Relaxed surfaces of AuLi7Ag32F40 (P1)

Miller indices refer to the conventional cell with roughly a = 10.6 Å, b = 10.6 Å, c = 9.3 Å, alpha = 90.0°, beta = 90.0°, gamma = 90.5°. A slab's termination, or an adsorbate's site, needn't be the most stable one. Unless it was free, the lattice is the bulk crystal's, which may come from another functional.

A (001) slab (64 Ag, 2 Au, 80 F and 14 Li atoms), relaxed in r2SCAN with the first 80 atoms held:
160
Lattice="10.562 0 0 -0.1492 10.6373 0 0 0 31.0731" pbc="T T F"
Li 5.199 5.324 11.927
Ag 6.477 8.634 11.941
Ag 3.286 9.179 11.913
Ag 7.126 1.5 11.965
Ag 3.865 2.014 11.969
F 3.355 4.552 12.044
F 1.949 0.255 12.098
F 10.258 1.98 12.086
F 7.053 6.071 12.069
F 0.094 8.653 12.088
F 8.399 10.37 12.125
Li 10.38 10.631 12.084
Ag 1.414 3.407 12.177
F 5.948 3.474 12.167
Ag 8.526 3.94 12.199
F -0.039 5.349 12.245
Ag 1.934 6.697 12.198
F 4.391 7.14 12.157
Ag 8.965 7.231 12.19
F 5.241 0.062 12.258
Li 5.264 0.022 14.231
Ag 1.954 1.397 14.156
Li -0.047 5.313 14.24
Ag 1.348 8.694 14.239
F 5.767 8.759 14.218
Ag 8.376 9.245 14.223
F 10.355 10.6 14.248
Ag 9.063 1.955 14.285
F 8.561 4.995 14.346
F 4.577 1.925 14.36
F 1.926 5.589 14.38
F 3.231 9.908 14.448
F 7.155 0.74 14.485
Ag 6.622 3.345 14.488
F 0.266 3.35 14.501
Ag 3.325 3.829 14.511
Ag 7.133 6.791 14.521
F 10.21 7.264 14.494
Ag 3.818 7.355 14.516
F 5.21 5.367 14.579
F 2.07 0.894 16.494
Ag 1.356 3.403 16.632
Ag 8.55 3.921 16.625
Li 5.278 5.308 16.553
Ag 1.957 6.702 16.591
Ag 9.107 7.255 16.596
F 5.575 3.426 16.726
F 8.142 9.951 16.688
Ag 7.123 1.512 16.836
F 3.402 5.071 16.811
F 7.152 5.578 16.805
F 5.098 7.304 16.786
Au 6.662 8.587 16.794
Ag 3.178 9.271 16.81
Ag 10.395 10.593 16.77
F 5.217 0.043 16.879
Ag 3.853 2.08 16.853
F 9.728 2.1 16.872
F -0.04 5.34 16.936
F 0.753 8.505 16.874
Li 5.233 0.076 18.863
Li 10.484 5.379 18.91
Ag 3.671 7.288 18.939
F 3.039 10.406 18.947
F 7.212 0.434 19.019
F 0.645 3.44 19.021
Ag 6.692 3.479 18.973
Ag 3.25 3.978 18.951
Ag 7.183 6.744 18.951
F 9.739 7.283 19.002
F 4.943 2.02 19.139
F 1.799 6.024 19.148
Ag 1.858 1.542 19.162
F 8.636 4.691 19.201
F 5.263 8.815 19.222
Ag 8.434 9.222 19.247
F 10.502 0.039 19.274
Ag 9.106 2.064 19.251
F 5.204 5.398 19.253
Ag 1.221 8.658 19.29
F 7.99 10.039 7.026
F 0.68 8.371 7.09
F 2.024 0.862 7.22
F 9.832 2.083 7.383
F 5.549 3.295 7.392
Ag 1.956 6.674 7.433
Au 6.66 8.581 7.377
Ag 1.353 3.356 7.539
Ag 8.56 3.792 7.544
F 3.336 5.017 7.462
F 7.23 5.456 7.49
F 5.185 7.231 7.526
Ag 9.038 7.19 7.525
Ag 10.319 10.464 7.508
Ag 7.008 1.469 7.626
Ag 3.803 2.022 7.57
Li 5.307 5.213 7.585
Ag 2.994 9.29 7.623
F 4.934 10.583 7.614
F -0.052 5.305 7.655
Li 5.074 10.636 9.587
F 7.272 0.329 9.688
Ag 3.269 3.892 9.682
Li -0.066 5.346 9.712
Ag 7.131 6.763 9.653
Ag 3.688 7.248 9.658
F 9.98 7.313 9.726
F 3.045 10.392 9.728
F 0.464 3.397 9.789
Ag 6.73 3.434 9.752
F 5.213 5.319 9.812
Ag 1.826 1.531 9.935
F 4.992 1.953 9.857
Ag 9.101 1.982 9.928
F 1.873 5.873 9.885
F 5.288 8.758 9.948
Ag 8.482 9.148 9.895
F 8.589 4.833 9.966
Ag 1.283 8.666 9.963
F 10.375 10.631 9.968
Ag 3.252 9.226 21.222
Ag 7.1 1.559 21.26
Ag 3.815 2.044 21.28
F 10.205 2.014 21.338
F 3.272 4.686 21.267
Li 5.17 5.372 21.263
F 7.073 6.046 21.268
Ag 6.48 8.695 21.274
Li 10.52 0.065 21.43
F 1.988 0.356 21.414
F 5.813 3.465 21.405
F 4.477 7.262 21.418
F 0.096 8.745 21.353
F 8.332 10.397 21.446
Ag 1.365 3.449 21.514
Ag 8.488 4.011 21.548
Ag 1.906 6.741 21.531
Ag 8.965 7.29 21.486
F 10.48 5.401 21.639
F 5.239 0.078 21.667
F 10.535 0.069 23.545
Li 5.245 0.068 23.579
Ag 1.884 1.43 23.572
Ag 9.021 2.043 23.579
Li 10.462 5.393 23.629
Ag 1.33 8.709 23.551
Ag 8.495 9.291 23.565
Ag 6.5 3.394 23.734
Ag 3.227 3.913 23.72
F 5.181 5.371 23.678
Ag 7.118 6.843 23.711
F 7.064 1.045 23.85
F 4.272 1.957 23.801
F 0.228 3.334 23.783
F 8.39 5.058 23.755
F 1.975 5.712 23.772
Ag 3.853 7.36 23.76
F 10.117 7.431 23.799
F 6.061 8.791 23.773
F 3.28 9.719 23.82

A (001) slab (64 Ag, 2 Au, 80 F and 14 Li atoms), relaxed in r2SCAN with the first 80 atoms held:
160
Lattice="10.562 0 0 -0.1492 10.6373 0 0 0 31.0627" pbc="T T F"
Ag 1.954 1.397 11.788
Li 5.264 0.022 11.863
Ag 9.063 1.955 11.917
Li -0.047 5.313 11.872
Ag 1.348 8.694 11.871
F 5.767 8.759 11.85
Ag 8.376 9.245 11.854
F 10.355 10.6 11.88
F 4.577 1.925 11.991
F 8.561 4.995 11.978
F 1.926 5.589 12.012
F 7.155 0.74 12.117
Ag 6.622 3.345 12.12
F 0.266 3.35 12.133
Ag 3.325 3.829 12.142
F 10.21 7.264 12.126
Ag 3.818 7.355 12.148
F 3.231 9.908 12.079
F 5.21 5.367 12.211
Ag 7.133 6.791 12.153
F 2.07 0.894 14.126
Li 5.278 5.308 14.185
Ag 1.957 6.702 14.223
Ag 9.107 7.255 14.228
Ag 1.356 3.403 14.264
Ag 8.55 3.921 14.257
F 8.142 9.951 14.319
F 5.575 3.426 14.358
F 3.402 5.071 14.443
F 7.152 5.578 14.437
F 5.098 7.304 14.418
Au 6.662 8.587 14.426
Ag 3.178 9.271 14.442
Ag 10.395 10.593 14.402
F 5.217 0.043 14.511
Ag 7.123 1.512 14.468
Ag 3.853 2.08 14.485
F 9.728 2.1 14.504
F 0.753 8.505 14.506
F -0.04 5.34 14.568
Li 5.233 0.076 16.494
Li 10.484 5.379 16.542
Ag 6.692 3.479 16.605
Ag 3.25 3.978 16.583
Ag 7.183 6.744 16.583
Ag 3.671 7.288 16.571
F 9.739 7.283 16.634
F 3.039 10.406 16.579
F 7.212 0.434 16.651
F 0.645 3.44 16.653
Ag 1.858 1.542 16.794
F 4.943 2.02 16.771
F 8.636 4.691 16.833
F 1.799 6.024 16.78
F 10.502 0.039 16.906
Ag 9.106 2.064 16.883
F 5.204 5.398 16.885
Ag 1.221 8.658 16.922
F 5.263 8.815 16.854
Ag 8.434 9.222 16.879
Ag 3.263 9.234 18.839
Ag 7.103 1.554 18.891
Ag 3.841 2.068 18.895
Li 5.175 5.378 18.853
Ag 6.453 8.688 18.867
Li 10.505 0.048 19.011
F 1.926 0.309 19.025
F 10.235 2.034 19.012
F 3.331 4.606 18.97
F 7.03 6.125 18.995
F 0.07 8.707 19.014
Ag 1.391 3.462 19.104
F 5.925 3.529 19.094
Ag 8.503 3.995 19.125
Ag 1.91 6.751 19.124
F 4.368 7.194 19.083
Ag 8.941 7.285 19.116
F 8.376 10.424 19.052
F 5.217 0.117 19.185
F -0.062 5.403 19.172
F 7.266 0.359 7.343
F 0.757 3.364 7.331
F 9.583 7.267 7.322
F 3.111 10.321 7.348
F 4.913 2.102 7.367
Ag 6.716 3.356 7.431
Ag 3.23 3.953 7.397
F 8.597 4.528 7.401
F 1.815 6.081 7.367
Ag 7.186 6.674 7.423
Ag 3.671 7.282 7.401
F 5.435 8.587 7.389
Li 5.256 0.031 7.497
F 5.217 5.338 7.548
Ag 1.925 1.453 7.564
Ag 9.167 1.951 7.587
Li 10.485 5.308 7.61
Ag 1.217 8.677 7.598
Ag 8.436 9.2 7.552
F 10.394 10.628 7.557
Ag 7.16 1.491 9.634
Ag 3.864 2.029 9.607
F -0.059 5.337 9.636
Li 5.194 5.321 9.611
Ag 6.492 8.617 9.574
Ag 3.258 9.16 9.595
F 5.253 0.047 9.659
F 10.251 1.995 9.717
F 3.313 4.683 9.71
F 0.119 8.622 9.701
Li 10.379 10.62 9.721
F 1.928 0.245 9.762
Ag 1.428 3.402 9.845
F 5.843 3.427 9.836
Ag 8.506 3.918 9.839
F 7.078 5.935 9.752
Ag 1.931 6.718 9.843
F 4.503 7.181 9.815
F 8.423 10.359 9.77
Ag 8.945 7.239 9.874
F 5.698 8.742 21.112
F 10.495 0.03 21.158
Ag 1.92 1.464 21.158
F 4.694 2.044 21.234
Ag 9.037 2.002 21.225
F 8.506 5.083 21.224
Ag 1.35 8.758 21.163
Li 5.239 0.037 21.263
Li 10.479 5.394 21.323
F 1.93 5.68 21.28
Ag 8.379 9.267 21.259
F 3.148 10.082 21.258
F 7.238 0.631 21.407
F 0.246 3.382 21.354
Ag 6.643 3.456 21.425
Ag 3.316 3.883 21.4
F 10.173 7.413 21.403
Ag 7.045 6.847 21.474
Ag 3.794 7.364 21.486
F 5.178 5.362 21.584
F 5.082 0.023 23.417
Ag 1.35 3.498 23.475
F 10.455 5.431 23.46
Ag 9.009 7.284 23.472
F 2.017 0.855 23.638
Ag 6.959 1.566 23.589
Ag 3.771 2.093 23.644
Ag 8.553 3.882 23.568
Li 5.275 5.279 23.583
Ag 1.935 6.735 23.576
Ag 3.091 9.316 23.573
Ag 10.271 10.579 23.637
F 7.213 5.532 23.709
F 5.187 7.375 23.671
F 9.864 2.208 23.831
F 5.519 3.348 23.829
F 3.255 5.024 23.773
Au 6.675 8.712 23.83
F 0.804 8.554 23.952
F 7.988 10.188 24.167

A (1-10) slab (64 Ag, 2 Au, 80 F and 14 Li atoms), relaxed in r2SCAN with the first 66 atoms held:
160
Lattice="9.2947 0 0 -0.0359 14.8854 0 0 0 29.6321" pbc="T T F"
Ag 2.321 0.347 11.635
F 2.416 5.333 11.83
F 7.269 5.51 12.125
F 2.497 13.048 12.133
Ag 0.262 6.106 12.53
Ag 4.688 6.114 12.587
Ag 4.855 13.546 12.554
Ag 9.252 13.524 12.667
F 0.307 11.176 12.895
F 4.928 11.217 12.919
Li 6.912 11.188 12.919
F 0.312 3.703 12.972
Li 2.307 3.739 13.003
F 5.003 3.722 13.005
Li 6.977 3.725 12.962
Li 2.28 11.193 12.952
Ag 0.017 8.829 13.236
Ag 4.889 8.834 13.253
Ag 0.267 1.359 13.439
Ag 4.661 1.351 13.477
F 2.533 9.358 13.803
F 7.214 1.952 13.854
F 7.065 9.547 14.084
F 2.443 2.162 14.221
Ag 7.302 7.059 14.299
Ag 2.336 7.155 14.315
Ag 2.549 14.462 14.339
Ag 6.972 14.624 14.306
F 7.259 12.419 14.377
F 2.556 4.923 14.601
F 4.922 6.592 14.704
F 2.254 12.095 14.748
F 7.075 4.605 14.835
F 0.187 14.209 14.885
F 0.133 6.295 15.138
Ag -0.026 11.682 15.329
F 4.815 13.609 15.302
Ag 0.229 4.074 15.368
Ag 4.684 4.128 15.355
F 0.164 9.097 15.489
Au 4.827 11.598 15.523
F 4.725 9.588 15.626
F 4.867 1.505 15.652
F 0.097 1.898 15.954
Ag 7.001 2.398 16.321
Ag 2.255 9.922 16.272
Ag 7.279 9.91 16.359
Ag 2.56 2.441 16.453
F 2.632 0.024 16.725
F 7.306 0.017 16.725
Li 9.275 0.056 16.73
Li 0.12 7.525 16.721
F 7.309 7.529 16.713
F 2.284 7.57 16.738
Li 4.606 0.023 16.825
Ag 4.805 7.553 16.786
Ag 7.202 5.113 17.031
Ag 2.542 12.546 17.102
Ag 2.194 5.138 17.172
Ag 6.971 12.556 17.196
F 0.086 13.111 17.534
F 4.53 5.421 17.621
F 0.13 5.952 17.955
F 4.819 13.405 17.977
Ag 4.891 3.328 18.067
Ag 0.209 10.945 18.09
F 2.197 3.964 7.572
F 6.98 11.376 7.62
F 5.124 5.82 7.791
Ag 4.512 10.833 7.802
F 0.451 13.251 7.84
F 9.205 1.617 7.899
F 4.91 1.875 7.94
Au 5.036 3.866 7.923
Ag 9.211 3.875 7.923
F 4.77 8.796 7.855
Ag 0.212 11.2 7.862
F 3.966 12.799 7.887
F 0.163 9.084 8.189
Ag 2.332 2.055 8.7
Ag 7.204 2.229 8.895
Ag 6.952 9.452 8.894
Li 9.191 14.733 8.931
Ag 2.372 9.611 8.957
Li 4.515 7.297 9.07
Ag 4.979 14.461 9.131
F 7.229 14.769 9.225
F 2.544 7.336 9.271
F 7.479 7.305 9.335
Li 0.097 7.411 9.306
F 2.711 14.873 9.356
Ag 7.097 12.339 9.544
Ag 2.242 12.49 9.516
Ag 2.686 4.917 9.579
F 0.179 5.503 9.56
Ag 7.019 5.004 9.654
F 4.84 5.838 10.437
F 0.105 13.106 10.487
F 0.214 1.037 10.604
Ag 4.729 3.182 10.637
Ag 0.361 3.328 10.613
F 4.815 8.571 10.641
Ag 0.041 10.677 10.582
Ag 4.824 10.922 10.57
F 0.31 8.236 11.034
F 7.169 2.906 11.191
F 2.537 10.415 11.197
F 5.018 0.778 11.316
F 7.171 10.029 11.404
F 2.593 2.551 11.492
Ag 7.437 0.498 11.609
Ag 6.945 7.752 11.603
Ag 2.68 7.897 11.599
F 6.887 12.843 11.656
Ag 9.22 3.348 18.084
F 4.77 1.169 18.338
F 0.104 8.774 18.263
Ag 4.286 10.744 18.277
F 0.18 0.795 18.533
F 6.912 10.579 18.56
F 2.379 2.927 18.655
F 4.677 8.453 18.902
Ag 6.901 0.349 19.027
Ag 2.528 0.517 19.125
F 7.201 2.657 19.111
F 6.924 5.494 19.143
Ag 7.121 8.031 19.068
Ag 2.21 7.79 19.24
F 2.229 12.928 19.313
F 2.319 10.093 19.817
F 2.498 5.645 20.01
Ag 9.201 13.774 20.032
Ag 4.863 6.129 20.131
Ag 4.552 13.667 20.183
F 0.316 3.877 20.348
Ag 9.091 6.147 20.254
Li 2.19 3.791 20.351
F 4.953 11.339 20.444
F 9.126 11.265 20.376
F 4.872 3.717 20.452
Li 6.905 11.156 20.486
Li 1.705 11.696 20.634
Li 6.813 3.828 20.708
Ag 9.124 1.682 20.8
Ag 0.074 9.015 20.772
F 7.087 13.032 20.897
Ag 4.661 1.619 21.018
Ag 4.298 9.34 21.205
F 6.913 9.428 21.352
F 2.249 2.166 21.492
Ag 1.968 0.103 21.82
Ag 7.016 0.08 21.754
F 7.187 5.285 21.817
Ag 6.949 7.335 21.763
F 7.112 2.177 21.945
F 1.435 12.996 21.937
Ag 2.31 7.312 22.127
F 4.412 7.34 22.241
F 4.452 14.622 22.177
F 0.229 7.386 22.354

A (010) slab (64 Ag, 2 Au, 80 F and 14 Li atoms), relaxed in r2SCAN with the first 96 atoms held:
160
Lattice="9.2947 0 0 -0.0625 10.6382 0 0 0 35.7144" pbc="T T F"
F 7.082 3.386 11.846
F 4.922 8.556 11.757
F 2.573 3.386 12.306
F 0.133 8.655 12.273
Li 0.182 0.006 12.516
F 7.372 0.004 12.508
F 2.346 0.05 12.497
Ag 4.867 0.072 12.543
F 0.312 5.291 12.586
Li 2.307 5.339 12.583
F 5.003 5.328 12.596
Li 6.977 5.3 12.564
F 0.173 1.989 12.765
F 2.556 7.307 12.868
F 7.075 7.249 13.259
F 4.957 2.174 13.433
Ag 7.373 2.041 13.91
Ag 2.321 1.978 14.025
Ag 0.229 7.253 14.012
Ag 4.684 7.282 13.964
F 7.214 4.683 14.45
Ag 7.202 9.165 14.446
Ag 2.194 9.282 14.528
F 0.13 10.412 14.502
Ag 0.267 3.971 14.577
Ag 4.661 3.992 14.611
F 2.443 5.091 14.559
F 4.53 9.8 14.643
F 7.035 0.317 15.751
F 2.533 0.792 15.925
Ag 4.891 1.441 15.869
Ag 7.001 6.748 15.872
Ag 2.56 6.872 15.934
Ag -0.006 1.506 15.964
F 4.867 5.644 16.034
F 0.097 6.135 15.968
Ag 7.007 3.444 16.339
Ag 4.891 8.642 16.443
Ag 0.006 8.679 16.442
Ag 2.585 3.353 16.476
F 0.223 3.562 17.041
F 2.395 8.792 17.159
F 7.173 8.73 17.538
F 0.343 0.013 17.791
Li 6.948 0.038 17.799
Li 2.316 0.065 17.818
F 4.964 0.059 17.778
F 4.851 3.435 17.761
Li -0.02 5.388 17.822
F 2.632 5.361 17.841
F 7.306 5.357 17.846
Li 4.606 5.432 17.912
F 7.295 1.941 17.954
F 4.768 7.319 18.184
F 2.29 1.975 18.444
F 0.208 7.249 18.546
Ag 0.01 2.096 19.146
Ag 2.526 7.401 19.224
Au 4.863 2.175 19.343
Ag 7.011 7.295 19.306
F 0.122 4.668 19.687
Ag -0.009 9.239 19.696
Ag 4.862 9.255 19.705
F 2.507 10.014 19.72
Ag 2.578 3.963 19.783
Ag 7.007 4.037 19.843
F 4.855 5.19 19.791
F 7.039 10.347 19.784
F 4.761 0.831 20.842
F 0.2 0.389 21.093
Ag 2.291 1.525 21.06
Ag 7.315 1.578 21.13
Ag 0.236 6.82 21.131
F 2.389 5.778 21.186
Ag 4.661 6.866 21.165
F 7.242 6.112 21.268
Ag 0.245 3.536 21.615
Ag 2.309 8.825 21.644
Ag 7.275 8.745 21.701
Ag 4.651 3.539 21.769
F 4.895 8.704 22.318
F 7.055 3.534 22.407
F 0.107 8.803 22.834
F 2.546 3.534 22.866
Li 0.155 0.154 23.077
F 2.319 0.198 23.057
Ag 4.841 0.22 23.104
F 7.345 0.152 23.069
F 0.285 5.439 23.147
Li 6.95 5.448 23.125
Li 2.28 5.487 23.144
F 4.976 5.476 23.157
F 0.147 2.137 23.326
F 2.529 7.455 23.429
F 7.048 7.397 23.82
F 4.93 2.322 23.994
F 4.645 3.466 7.172
F 7.78 5.072 7.401
Li 4.274 5.403 7.459
F 2.319 5.597 7.575
F 4.833 7.302 7.601
Li 0.281 5.499 7.654
F 9.23 7.373 8.054
F 1.711 1.989 8.342
Ag 8.87 1.685 8.391
Ag 6.908 6.936 8.466
Au 4.879 2.166 8.629
Ag 2.536 7.552 8.553
F 7.353 0.017 8.667
Ag 5.409 9.24 8.96
Ag 7.107 3.9 9.231
F 4.943 5.087 9.204
Ag -0.028 9.147 9.243
F 2.992 9.633 9.169
Ag 2.632 3.867 9.281
F 0.247 4.515 9.259
F 5.021 0.746 10.067
F 0.244 0.195 10.529
Ag 2.465 1.268 10.453
Ag 4.692 6.798 10.517
Ag 0.387 6.653 10.599
Ag 7.331 1.444 10.651
F 2.534 5.658 10.69
F 7.358 6.023 10.715
Ag 0.307 3.289 11.043
Ag 7.27 8.424 11.135
Ag 2.346 8.675 11.12
Ag 4.675 3.413 11.205
Ag 7.392 2.111 24.463
Ag 4.697 7.524 24.473
Ag 2.275 2.152 24.604
Ag 0.243 7.388 24.599
F 0.008 10.581 25.033
Ag 0.199 4.109 25.102
Ag 4.587 4.265 25.114
F 7.076 4.8 25.056
F 2.353 5.309 25.125
Ag 7.232 9.222 25.092
Ag 1.978 9.544 25.168
F 4.227 9.729 25.183
F 6.851 0.471 26.181
Ag 4.868 1.74 26.345
Ag 2.609 7 26.406
Ag 6.479 6.62 26.508
F 8.761 6.627 26.634
F 2.546 1.385 26.689
Ag 9.235 1.534 26.707
Ag 7.093 3.562 26.842
F 4.552 5.386 27.148
Ag 2.874 3.775 27.239
Ag 5.128 8.86 27.2
F 0.647 3.653 27.287
Ag 0.056 8.632 27.262
F 2.919 8.691 27.653
F 0.817 10.452 28.043
Li 2.689 10.599 27.979
F 7.086 9.129 28.052
F 4.684 0.34 28.162
Li 6.644 0.366 28.155
F 7.208 2.122 28.319
